Relaxed crystal structures

In4PbBi3 (I4/mcm), relaxed in r2SCAN:
{"group": "I4/mcm", "cell": {"a": 8.473, "c": 13.273}, "sites": [["In", "16l", 0.1473, 0.6473, 0.1666], ["Pb", "4c", 0, 0, 0], ["Bi", "4a", 0, 0, 0.25], ["Bi", "8h", 0.3551, 0.8551, 0]]}
